Relaxed structures from a DFT study of NiCl adsorbed on Ni/Si-terminated NiSi(111)

They can include metastable forms and reference structures, such as a clean host or a free molecule. Learned potentials proposed many of the starting structures, and made any amorphous part.

A slab (ClNi43Si48), relaxed in rev-vdW-DF2 with the first 51 atoms held:
92
Lattice="12.2077 0 0 -3.6401 9.4845 0 0 0 22.5" pbc="T T F"
Si 10.925 0.632 6
Si 5.643 3.794 6
Si 0.36 6.955 6
Ni 10.224 2.833 6.214
Ni 4.942 5.995 6.214
Ni -0.341 9.156 6.214
Si 5.426 0.475 6.349
Si 0.144 3.637 6.349
Si 7.069 6.798 6.349
Si 1.746 1.488 6.425
Si 8.671 4.65 6.425
Si 3.389 7.811 6.425
Ni 3.874 2.291 6.56
Ni -1.409 5.453 6.56
Ni 5.516 8.614 6.56
Si 8.455 1.331 6.774
Si 3.172 4.492 6.774
Si -2.11 7.654 6.774
Ni 6.365 2.25 7.511
Ni 1.083 5.412 7.511
Ni 8.008 8.573 7.511
Ni -0.119 1.743 7.78
Ni 6.806 4.905 7.78
Ni 1.523 8.066 7.78
Si 9.998 2.662 8.517
Si 4.716 5.824 8.517
Si -0.567 8.985 8.517
Ni 2.372 1.702 8.731
Ni 9.297 4.863 8.731
Ni 4.015 8.025 8.731
Si 6.102 0.357 8.942
Si 4.499 2.505 8.866
Si 0.82 3.518 8.942
Si -0.783 5.667 8.866
Si 7.745 6.68 8.942
Si 6.142 8.828 8.866
Ni 8.229 1.16 9.077
Ni 2.947 4.321 9.077
Ni -2.336 7.483 9.077
Si 0.603 0.2 9.291
Si 7.528 3.361 9.291
Si 2.246 6.522 9.291
Ni 10.721 1.119 10.028
Ni 5.438 4.28 10.028
Ni 0.156 7.441 10.028
Ni 4.236 0.612 10.297
Ni -1.046 3.773 10.297
Ni 5.879 6.934 10.297
Si 2.147 1.531 11.033
Si 9.072 4.692 11.033
Si 3.789 7.854 11.033
Ni 6.72 0.557 11.236
Ni 1.442 3.72 11.233
Ni 8.351 6.888 11.274
Si 8.857 1.352 11.408
Si 3.58 4.517 11.426
Si -1.707 7.657 11.413
Si 6.823 8.707 11.447
Si 5.169 2.374 11.473
Si -0.104 5.527 11.484
Ni 0.392 0.006 11.575
Ni 7.304 3.171 11.573
Ni 2.033 6.333 11.594
Si -0.317 2.224 11.79
Si 6.603 5.381 11.772
Si 1.327 8.546 11.792
Ni 9.772 3.136 12.541
Ni -0.784 9.448 12.531
Ni 4.476 6.295 12.606
Ni 3.29 2.593 12.844
Ni 4.966 8.948 12.798
Ni -1.986 5.765 12.855
Si 6.562 0.333 13.63
Si 1.276 3.435 13.629
Ni 5.729 2.516 13.706
Ni 0.423 5.665 13.72
Si 8.195 6.557 13.674
Ni 7.403 8.812 13.666
Si 0.962 0.025 13.929
Si 7.871 3.188 13.931
Ni 6.424 5.003 13.946
Si 9.528 1.216 14.029
Ni -0.479 1.839 13.98
Si 4.218 4.359 14.019
Si 2.544 6.26 14.023
Si -1.049 7.554 14.032
Ni 1.142 8.18 13.988
Si 4.192 0.904 14.236
Si -1.087 4.043 14.241
Si 5.857 7.262 14.246
Ni 3.671 8.024 14.754
Cl 5.203 7.407 16.365

A slab (ClNi43Si48), relaxed in rev-vdW-DF2 with the first 51 atoms held:
92
Lattice="12.2077 0 0 -3.6401 9.4845 0 0 0 22.5" pbc="T T F"
Si 10.925 0.632 6
Si 5.643 3.794 6
Si 0.36 6.955 6
Ni 10.224 2.833 6.214
Ni 4.942 5.995 6.214
Ni -0.341 9.156 6.214
Si 5.426 0.475 6.349
Si 0.144 3.637 6.349
Si 7.069 6.798 6.349
Si 1.746 1.488 6.425
Si 8.671 4.65 6.425
Si 3.389 7.811 6.425
Ni 3.874 2.291 6.56
Ni -1.409 5.453 6.56
Ni 5.516 8.614 6.56
Si 8.455 1.331 6.774
Si 3.172 4.492 6.774
Si -2.11 7.654 6.774
Ni 6.365 2.25 7.511
Ni 1.083 5.412 7.511
Ni 8.008 8.573 7.511
Ni -0.119 1.743 7.78
Ni 6.806 4.905 7.78
Ni 1.523 8.066 7.78
Si 9.998 2.662 8.517
Si 4.716 5.824 8.517
Si -0.567 8.985 8.517
Ni 2.372 1.702 8.731
Ni 9.297 4.863 8.731
Ni 4.015 8.025 8.731
Si 6.102 0.357 8.942
Si 4.499 2.505 8.866
Si 0.82 3.518 8.942
Si -0.783 5.667 8.866
Si 7.745 6.68 8.942
Si 6.142 8.828 8.866
Ni 8.229 1.16 9.077
Ni 2.947 4.321 9.077
Ni -2.336 7.483 9.077
Si 0.603 0.2 9.291
Si 7.528 3.361 9.291
Si 2.246 6.522 9.291
Ni 10.721 1.119 10.028
Ni 5.438 4.28 10.028
Ni 0.156 7.441 10.028
Ni 4.236 0.612 10.297
Ni -1.046 3.773 10.297
Ni 5.879 6.934 10.297
Si 2.147 1.531 11.033
Si 9.072 4.692 11.033
Si 3.789 7.854 11.033
Ni 6.722 0.558 11.247
Ni 1.439 3.725 11.227
Ni 8.37 6.888 11.242
Si 8.86 1.334 11.416
Si 3.576 4.506 11.414
Si -1.704 7.679 11.424
Si 5.178 2.368 11.475
Si -0.108 5.538 11.466
Si 6.829 8.69 11.483
Ni 0.395 0.015 11.591
Ni 7.312 3.165 11.571
Ni 2.024 6.339 11.574
Si -0.31 2.223 11.781
Si 6.61 5.383 11.786
Si 1.313 8.554 11.788
Ni 9.777 3.124 12.521
Ni 4.493 6.295 12.533
Ni -0.816 9.456 12.59
Ni 3.311 2.618 12.814
Ni -1.986 5.735 12.825
Ni 4.949 8.925 12.855
Si 6.547 0.244 13.648
Si 1.288 3.479 13.629
Si 8.211 6.573 13.636
Ni 5.752 2.492 13.697
Ni 0.442 5.661 13.705
Ni 7.367 8.812 13.732
Si 7.888 3.165 13.929
Si 2.582 6.322 13.935
Si 9.54 1.226 14.028
Ni -0.462 1.821 13.952
Si 4.244 4.393 14.037
Ni 6.451 4.993 13.976
Si -1.056 7.499 14
Ni 1.152 8.159 13.96
Si -1.084 4.032 14.22
Si 5.847 7.196 14.223
Si -2.717 9.297 14.184
Si 4.198 0.922 14.277
Ni 2.1 1.66 14.736
Cl 1.412 0.43 16.456

A slab (ClNi43Si48), relaxed in rev-vdW-DF2 with the first 51 atoms held:
92
Lattice="12.2077 0 0 -3.6401 9.4845 0 0 0 22.5" pbc="T T F"
Si 10.925 0.632 6
Si 5.643 3.794 6
Si 0.36 6.955 6
Ni 10.224 2.833 6.214
Ni 4.942 5.995 6.214
Ni -0.341 9.156 6.214
Si 5.426 0.475 6.349
Si 0.144 3.637 6.349
Si 7.069 6.798 6.349
Si 1.746 1.488 6.425
Si 8.671 4.65 6.425
Si 3.389 7.811 6.425
Ni 3.874 2.291 6.56
Ni -1.409 5.453 6.56
Ni 5.516 8.614 6.56
Si 8.455 1.331 6.774
Si 3.172 4.492 6.774
Si -2.11 7.654 6.774
Ni 6.365 2.25 7.511
Ni 1.083 5.412 7.511
Ni 8.008 8.573 7.511
Ni -0.119 1.743 7.78
Ni 6.806 4.905 7.78
Ni 1.523 8.066 7.78
Si 9.998 2.662 8.517
Si 4.716 5.824 8.517
Si -0.567 8.985 8.517
Ni 2.372 1.702 8.731
Ni 9.297 4.863 8.731
Ni 4.015 8.025 8.731
Si 6.102 0.357 8.942
Si 4.499 2.505 8.866
Si 0.82 3.518 8.942
Si -0.783 5.667 8.866
Si 7.745 6.68 8.942
Si 6.142 8.828 8.866
Ni 8.229 1.16 9.077
Ni 2.947 4.321 9.077
Ni -2.336 7.483 9.077
Si 0.603 0.2 9.291
Si 7.528 3.361 9.291
Si 2.246 6.522 9.291
Ni 10.721 1.119 10.028
Ni 5.438 4.28 10.028
Ni 0.156 7.441 10.028
Ni 4.236 0.612 10.297
Ni -1.046 3.773 10.297
Ni 5.879 6.934 10.297
Si 2.147 1.531 11.033
Si 9.072 4.692 11.033
Si 3.789 7.854 11.033
Ni 6.719 0.557 11.212
Ni 1.445 3.728 11.237
Ni 8.367 6.882 11.238
Si 8.857 1.345 11.407
Si 3.585 4.526 11.417
Si -1.704 7.675 11.416
Si 5.175 2.38 11.465
Si -0.116 5.53 11.459
Si 6.82 8.688 11.481
Ni 0.381 0.006 11.576
Ni 7.305 3.175 11.586
Ni 2.025 6.329 11.571
Si -0.317 2.222 11.785
Si 6.598 5.394 11.795
Si 1.319 8.542 11.844
Ni 9.777 3.134 12.526
Ni 4.481 6.319 12.582
Ni -0.795 9.465 12.571
Ni 3.291 2.612 12.818
Ni -1.989 5.77 12.846
Ni 4.949 8.942 12.809
Si 6.602 0.386 13.569
Si 1.26 3.402 13.629
Si 8.174 6.606 13.633
Ni 5.742 2.545 13.71
Ni 0.419 5.645 13.69
Ni 7.358 8.83 13.716
Si 0.923 0.012 13.943
Si 7.892 3.215 13.948
Si 2.559 6.142 13.928
Si 9.504 1.247 14.04
Ni -0.495 1.841 13.974
Si 4.255 4.359 14.038
Ni 6.444 5.034 13.982
Si -1.063 7.54 14.014
Ni 1.133 8.219 14.1
Si 4.191 0.977 14.194
Si -1.103 4.042 14.236
Si 5.811 7.261 14.355
Ni 3.667 7.955 14.686
Cl 2.218 8.091 16.304
